Relaxed structures: WSe2 on ZrSe2

In the stack, the two sheets are strained by up to about 3% to share a cell.

The stack (Se14W4Zr3), relaxed in r2SCAN+rVV10:
21
Lattice="6.5923 0 0 -3.2962 5.7091 0 0 0 23.9796" pbc="T T F"
Se -1.099 1.903 7.003
Se 2.197 3.806 7.003
Se -1.099 5.709 7.003
Zr 0 0 8.568
Zr 3.296 1.903 8.566
Zr 0 3.806 8.567
Se 4.393 0.001 10.131
Se 1.101 1.902 10.128
Se 4.394 3.805 10.132
Se 0.307 2.074 13.646
Se 3.606 2.072 13.639
Se -1.336 4.93 13.64
Se 1.96 4.926 13.642
W 0.31 0.17 15.312
W 3.607 0.17 15.312
W -1.339 3.025 15.312
W 1.958 3.024 15.312
Se 0.31 2.073 16.983
Se 3.606 2.073 16.983
Se -1.338 4.928 16.983
Se 1.958 4.927 16.983
